Relaxed structures: CaMgIn

In CaMgIn, every Mg atom was replaced by Al, Zn or Ag. Each began in the structure of CaMgIn, and the atoms and the lattice relaxed within its symmetry.

CaMgIn (I4/mmm), relaxed in PBEsol (our DFT code):
{"group": "I4/mmm", "cell": {"a": 4.45, "c": 16.529}, "sites": [["Ca", "4e", 0, 0, 0.1741], ["In", "4e", 0, 0, 0.3759], ["Mg", "4c", 0, 0.5, 0]]}

CaMgIn (I4/mmm), relaxed in rMS-RPBEl (VASP):
{"group": "I4/mmm", "cell": {"a": 4.595, "c": 16.661}, "sites": [["Ca", "4e", 0, 0, 0.1727], ["In", "4e", 0, 0, 0.3792], ["Mg", "4c", 0, 0.5, 0]]}

CaMgIn (I4/mmm), relaxed in r2SCAN+SOC (our DFT code):
{"group": "I4/mmm", "cell": {"a": 4.516, "c": 16.502}, "sites": [["Ca", "4e", 0, 0, 0.1725], ["In", "4e", 0, 0, 0.3774], ["Mg", "4c", 0, 0.5, 0]]}

CaMgIn (I4/mmm), relaxed in LDA (CP2K):
{"group": "I4/mmm", "cell": {"a": 4.402, "c": 16.32}, "sites": [["Ca", "4e", 0, 0, 0.1743], ["In", "4e", 0, 0, 0.3744], ["Mg", "4c", 0, 0.5, 0]]}

CaAlIn (I4/mmm), relaxed in PBEsol (our DFT code):
{"group": "I4/mmm", "cell": {"a": 4.343, "c": 15.625}, "sites": [["Al", "4c", 0, 0.5, 0], ["Ca", "4e", 0, 0, 0.1634], ["In", "4e", 0, 0, 0.3759]]}

CaAlIn (I4/mmm), relaxed in rMS-RPBEl (VASP):
{"group": "I4/mmm", "cell": {"a": 4.433, "c": 15.95}, "sites": [["Al", "4c", 0, 0.5, 0], ["Ca", "4e", 0, 0, 0.164], ["In", "4e", 0, 0, 0.3789]]}

CaAlIn (I4/mmm), relaxed in r2SCAN+SOC (our DFT code):
{"group": "I4/mmm", "cell": {"a": 4.38, "c": 15.743}, "sites": [["Al", "4c", 0, 0.5, 0], ["Ca", "4e", 0, 0, 0.1626], ["In", "4e", 0, 0, 0.3772]]}

CaAlIn (I4/mmm), relaxed in LDA (CP2K):
{"group": "I4/mmm", "cell": {"a": 4.287, "c": 15.448}, "sites": [["Al", "4c", 0, 0.5, 0], ["Ca", "4e", 0, 0, 0.164], ["In", "4e", 0, 0, 0.3753]]}

CaZnIn (I4/mmm), unstable to distortion according to a learned potential, relaxed in PBEsol (our DFT code):
{"group": "I4/mmm", "cell": {"a": 4.426, "c": 14.839}, "sites": [["Ca", "4e", 0, 0, 0.1604], ["In", "4e", 0, 0, 0.3863], ["Zn", "4c", 0, 0.5, 0]]}

CaZnIn (I4/mmm), unstable to distortion according to a learned potential, relaxed in rMS-RPBEl (VASP):
{"group": "I4/mmm", "cell": {"a": 4.528, "c": 15.158}, "sites": [["Ca", "4e", 0, 0, 0.1601], ["In", "4e", 0, 0, 0.3887], ["Zn", "4c", 0, 0.5, 0]]}

CaZnIn (I4/mmm), unstable to distortion according to a learned potential, relaxed in r2SCAN+SOC (our DFT code):
{"group": "I4/mmm", "cell": {"a": 4.469, "c": 14.978}, "sites": [["Ca", "4e", 0, 0, 0.1597], ["In", "4e", 0, 0, 0.3872], ["Zn", "4c", 0, 0.5, 0]]}

CaZnIn (I4/mmm), unstable to distortion according to a learned potential, relaxed in LDA (CP2K):
{"group": "I4/mmm", "cell": {"a": 4.365, "c": 14.641}, "sites": [["Ca", "4e", 0, 0, 0.1605], ["In", "4e", 0, 0, 0.3854], ["Zn", "4c", 0, 0.5, 0]]}

CaAgIn (I4/mmm), relaxed in PBEsol (our DFT code):
{"group": "I4/mmm", "cell": {"a": 4.627, "c": 14.211}, "sites": [["Ag", "4c", 0, 0.5, 0], ["Ca", "4e", 0, 0, 0.1575], ["In", "4e", 0, 0, 0.3865]]}

CaAgIn (I4/mmm), relaxed in rMS-RPBEl (VASP):
{"group": "I4/mmm", "cell": {"a": 4.729, "c": 14.458}, "sites": [["Ag", "4c", 0, 0.5, 0], ["Ca", "4e", 0, 0, 0.1574], ["In", "4e", 0, 0, 0.3894]]}

CaAgIn (I4/mmm), relaxed in r2SCAN+SOC (our DFT code):
{"group": "I4/mmm", "cell": {"a": 4.687, "c": 14.299}, "sites": [["Ag", "4c", 0, 0.5, 0], ["Ca", "4e", 0, 0, 0.1576], ["In", "4e", 0, 0, 0.388]]}

CaAgIn (I4/mmm), relaxed in LDA (CP2K):
{"group": "I4/mmm", "cell": {"a": 4.571, "c": 14.028}, "sites": [["Ag", "4c", 0, 0.5, 0], ["Ca", "4e", 0, 0, 0.1572], ["In", "4e", 0, 0, 0.3851]]}

CaAgIn (I4/mmm), held on the lattice of CaMgIn, relaxed in r2SCAN (our DFT code):
{"group": "I4/mmm", "cell": {"a": 4.537, "c": 16.398}, "sites": [["Ag", "4c", 0, 0.5, 0], ["Ca", "4e", 0, 0, 0.1593], ["In", "4e", 0, 0, 0.3899]]}

CaAgIn (I4/mmm), held on the lattice of CaMgIn, relaxed in PBEsol (our DFT code):
{"group": "I4/mmm", "cell": {"a": 4.45, "c": 16.529}, "sites": [["Ag", "4c", 0, 0.5, 0], ["Ca", "4e", 0, 0, 0.1603], ["In", "4e", 0, 0, 0.3903]]}

CaAgIn (I4/mmm), held on the lattice of CaMgIn, relaxed in rMS-RPBEl (VASP):
{"group": "I4/mmm", "cell": {"a": 4.597, "c": 16.651}, "sites": [["Ag", "4c", 0, 0.5, 0], ["Ca", "4e", 0, 0, 0.1555], ["In", "4e", 0, 0, 0.3945]]}

CaAgIn (I4/mmm), held on the lattice of CaMgIn, relaxed in r2SCAN+SOC (our DFT code):
{"group": "I4/mmm", "cell": {"a": 4.517, "c": 16.5}, "sites": [["Ag", "4c", 0, 0.5, 0], ["Ca", "4e", 0, 0, 0.1599], ["In", "4e", 0, 0, 0.39]]}

CaAgIn (I4/mmm), held on the lattice of CaMgIn, relaxed in LDA (CP2K):
{"group": "I4/mmm", "cell": {"a": 4.402, "c": 16.323}, "sites": [["Ag", "4c", 0, 0.5, 0], ["Ca", "4e", 0, 0, 0.1594], ["In", "4e", 0, 0, 0.3892]]}
